Relaxed structures: P42/nmc HfO2(001) on Pnnm FeSe2(010)

4 cells of HfO2(001) on 3 of FeSe2(010), with [100] along [001]; the film is strained by +0.4% and +0.2% in the plane and +0.0% along its normal. The learned potential PET-MAD placed the film on the substrate, for up to three pairs of terminations. DFT then relaxed up to 6 Å on each side of the interface, with the rest of the substrate held and the rest of the film rigid, and the same atoms of each slab alone.

The interface (24 Fe, 28 Hf, 56 O and 48 Se atoms), relaxed in r2SCAN+rVV10:
156
Lattice="3.5716 0 0 0 14.3111 0 0 0 53.76" pbc="T T F"
Se 3.571 3.744 6.589
Se 3.571 8.515 6.589
Se 3.571 13.285 6.589
Fe 1.784 2.478 7.489
Fe 1.784 7.248 7.489
Fe 1.784 12.019 7.489
Se 3.57 1.02 8.065
Se 3.57 5.791 8.065
Se 3.57 10.561 8.065
Se 1.784 3.416 9.498
Se 1.784 8.186 9.498
Se 1.784 12.956 9.498
Fe 3.57 4.764 10.251
Fe 3.57 9.534 10.251
Fe 3.57 14.305 10.251
Se 1.784 1.367 10.999
Se 1.784 6.138 10.999
Se 1.784 10.908 10.999
Se 0 3.752 12.367
Se 0 8.523 12.367
Se 0 13.293 12.367
Fe 1.786 2.385 13.118
Fe 1.786 7.156 13.118
Fe 1.786 11.926 13.118
Se 0 1.018 13.868
Se 0 5.788 13.868
Se 0 10.559 13.868
Se 1.786 3.403 15.24
Se 1.786 8.174 15.24
Se 1.786 12.944 15.24
Fe 0 0 15.99
Fe 0 4.77 15.99
Fe 0 9.541 15.99
Se 1.786 1.367 16.74
Se 1.786 6.137 16.74
Se 1.786 10.908 16.74
Se 0 3.752 18.112
Se 0 8.523 18.112
Se 0 13.293 18.112
Fe 1.786 2.385 18.862
Fe 1.786 7.156 18.862
Fe 1.786 11.926 18.862
Se 0 1.018 19.613
Se 0 5.788 19.613
Se 0 10.559 19.613
Se 1.786 3.403 20.985
Se 1.786 8.174 20.985
Se 1.786 12.944 20.985
Fe 0 0 21.735
Fe 0 4.77 21.735
Fe 0 9.541 21.735
Se 1.786 1.367 22.485
Se 1.786 6.137 22.485
Se 1.786 10.908 22.485
Se 0.002 3.753 23.84
Se 3.571 13.287 23.837
Se 0.001 8.52 23.891
Fe 1.788 2.372 24.582
Fe 1.785 11.937 24.593
Fe 1.788 7.151 24.655
Se 0.001 1.023 25.326
Se 0.005 5.779 25.37
Se 3.571 10.548 25.36
Se 1.795 3.376 26.659
Se 1.782 13.058 26.673
Se 1.784 8.197 26.927
Fe 3.569 0.075 27.445
Fe 0.012 4.67 27.396
Fe 3.565 9.717 27.537
Se 1.806 5.933 28.127
Se 1.778 11.127 28.063
Se 1.783 1.426 28.163
O 3.552 3.616 29.492
O 0.003 13.681 29.46
O 3.523 9.79 29.701
O 0.086 7.142 29.906
Hf 1.753 3.183 30.458
Hf 1.791 13.823 30.482
Hf 1.89 6.745 30.709
Hf 1.72 10.193 30.66
O 1.762 1.335 31.355
O 1.78 4.892 31.549
O 1.766 12.058 31.457
O 1.795 8.501 31.75
O 0.012 3.08 32.094
O 3.565 13.855 32.096
O 0.017 10.301 32.206
O 3.542 6.659 32.337
Hf 0.073 1.323 33.114
Hf 0.064 4.841 33.173
Hf 0.049 8.483 33.234
Hf 0.068 12.092 33.163
O 1.85 1.292 34.098
O 1.846 12.093 34.15
O 1.844 4.834 34.197
O 1.836 8.496 34.28
O 0.063 3.049 34.735
O 0.064 13.849 34.741
O 0.064 6.668 34.792
O 0.061 10.316 34.756
Hf 1.849 3.113 35.774
Hf 1.849 6.691 35.774
Hf 1.849 10.269 35.774
Hf 1.849 13.846 35.774
O 1.849 1.324 36.807
O 1.849 4.902 36.807
O 1.849 8.48 36.807
O 1.849 12.057 36.807
O 0.063 3.113 37.316
O 0.063 6.691 37.316
O 0.063 10.269 37.316
O 0.063 13.846 37.316
Hf 0.063 1.324 38.349
Hf 0.063 4.902 38.349
Hf 0.063 8.48 38.349
Hf 0.063 12.057 38.349
O 1.849 1.324 39.385
O 1.849 4.902 39.385
O 1.849 8.48 39.385
O 1.849 12.058 39.385
O 0.063 3.113 39.893
O 0.063 6.691 39.893
O 0.063 10.269 39.893
O 0.063 13.847 39.893
Hf 1.849 3.113 40.928
Hf 1.849 6.691 40.928
Hf 1.849 10.269 40.928
Hf 1.849 13.846 40.928
O 1.851 1.324 41.936
O 1.851 4.902 41.936
O 1.851 8.48 41.936
O 1.851 12.058 41.936
O 0.058 3.114 42.541
O 0.058 6.692 42.541
O 0.058 10.27 42.541
O 0.058 13.847 42.541
Hf 0.038 1.325 43.534
Hf 0.038 4.903 43.534
Hf 0.038 8.48 43.534
Hf 0.038 12.058 43.534
O 1.827 1.331 44.503
O 1.827 4.909 44.503
O 1.827 8.487 44.503
O 1.827 12.065 44.503
O 0.041 3.123 45.241
O 0.041 6.701 45.241
O 0.041 10.278 45.241
O 0.041 13.856 45.241
Hf 1.826 3.121 46.17
Hf 1.826 6.699 46.17
Hf 1.826 10.276 46.17
Hf 1.826 13.854 46.17
O 1.821 1.332 47.108
O 1.821 4.91 47.108
O 1.821 8.488 47.108
O 1.821 12.066 47.108

The strained slab of P42/nmc HfO2(001) alone (28 Hf and 56 O atoms), relaxed in r2SCAN+rVV10:
84
Lattice="3.5716 0 0 0 14.3111 0 0 0 30.72" pbc="T T F"
O 3.019 3.079 6.603
O 0.064 6.655 6.619
O 3.023 10.232 6.604
O 0.061 13.811 6.618
Hf 1.2 3.078 7.518
Hf 1.888 6.655 7.546
Hf 1.205 10.233 7.519
Hf 1.885 13.811 7.546
O 1.504 1.286 8.43
O 1.504 4.87 8.431
O 1.506 8.441 8.431
O 1.506 12.025 8.431
O 3.48 3.078 9.268
O 3.262 6.655 9.277
O 3.48 10.233 9.268
O 3.264 13.811 9.276
Hf 0.094 1.28 10.206
Hf 0.094 4.874 10.207
Hf 0.093 8.435 10.206
Hf 0.094 12.03 10.206
O 1.86 1.3 11.197
O 1.86 4.871 11.198
O 1.859 8.456 11.198
O 1.859 12.027 11.197
O 0.088 3.086 11.796
O 0.098 6.663 11.787
O 0.088 10.242 11.795
O 0.098 13.819 11.787
Hf 1.878 3.074 12.8
Hf 1.878 6.651 12.8
Hf 1.878 10.229 12.8
Hf 1.878 13.807 12.8
O 1.878 1.285 13.833
O 1.878 4.862 13.833
O 1.878 8.44 13.833
O 1.878 12.018 13.833
O 0.092 3.074 14.342
O 0.092 6.651 14.342
O 0.092 10.229 14.342
O 0.092 13.807 14.342
Hf 0.092 1.285 15.375
Hf 0.092 4.862 15.375
Hf 0.092 8.44 15.375
Hf 0.092 12.018 15.375
O 1.878 1.285 16.411
O 1.878 4.863 16.411
O 1.878 8.44 16.411
O 1.878 12.018 16.411
O 0.092 3.074 16.919
O 0.092 6.651 16.919
O 0.092 10.229 16.919
O 0.092 13.807 16.919
Hf 1.878 3.074 17.954
Hf 1.878 6.651 17.954
Hf 1.878 10.229 17.954
Hf 1.878 13.807 17.954
O 1.88 1.285 18.962
O 1.88 4.863 18.962
O 1.88 8.44 18.962
O 1.88 12.018 18.962
O 0.087 3.074 19.567
O 0.087 6.652 19.567
O 0.087 10.23 19.567
O 0.087 13.808 19.567
Hf 0.067 1.285 20.56
Hf 0.067 4.863 20.56
Hf 0.067 8.441 20.56
Hf 0.067 12.019 20.56
O 1.856 1.292 21.529
O 1.856 4.87 21.529
O 1.856 8.447 21.529
O 1.856 12.025 21.529
O 0.07 3.083 22.267
O 0.07 6.661 22.267
O 0.07 10.239 22.267
O 0.07 13.816 22.267
Hf 1.854 3.081 23.196
Hf 1.854 6.659 23.196
Hf 1.854 10.237 23.196
Hf 1.854 13.815 23.196
O 1.85 1.293 24.134
O 1.85 4.871 24.134
O 1.85 8.448 24.134
O 1.85 12.026 24.134
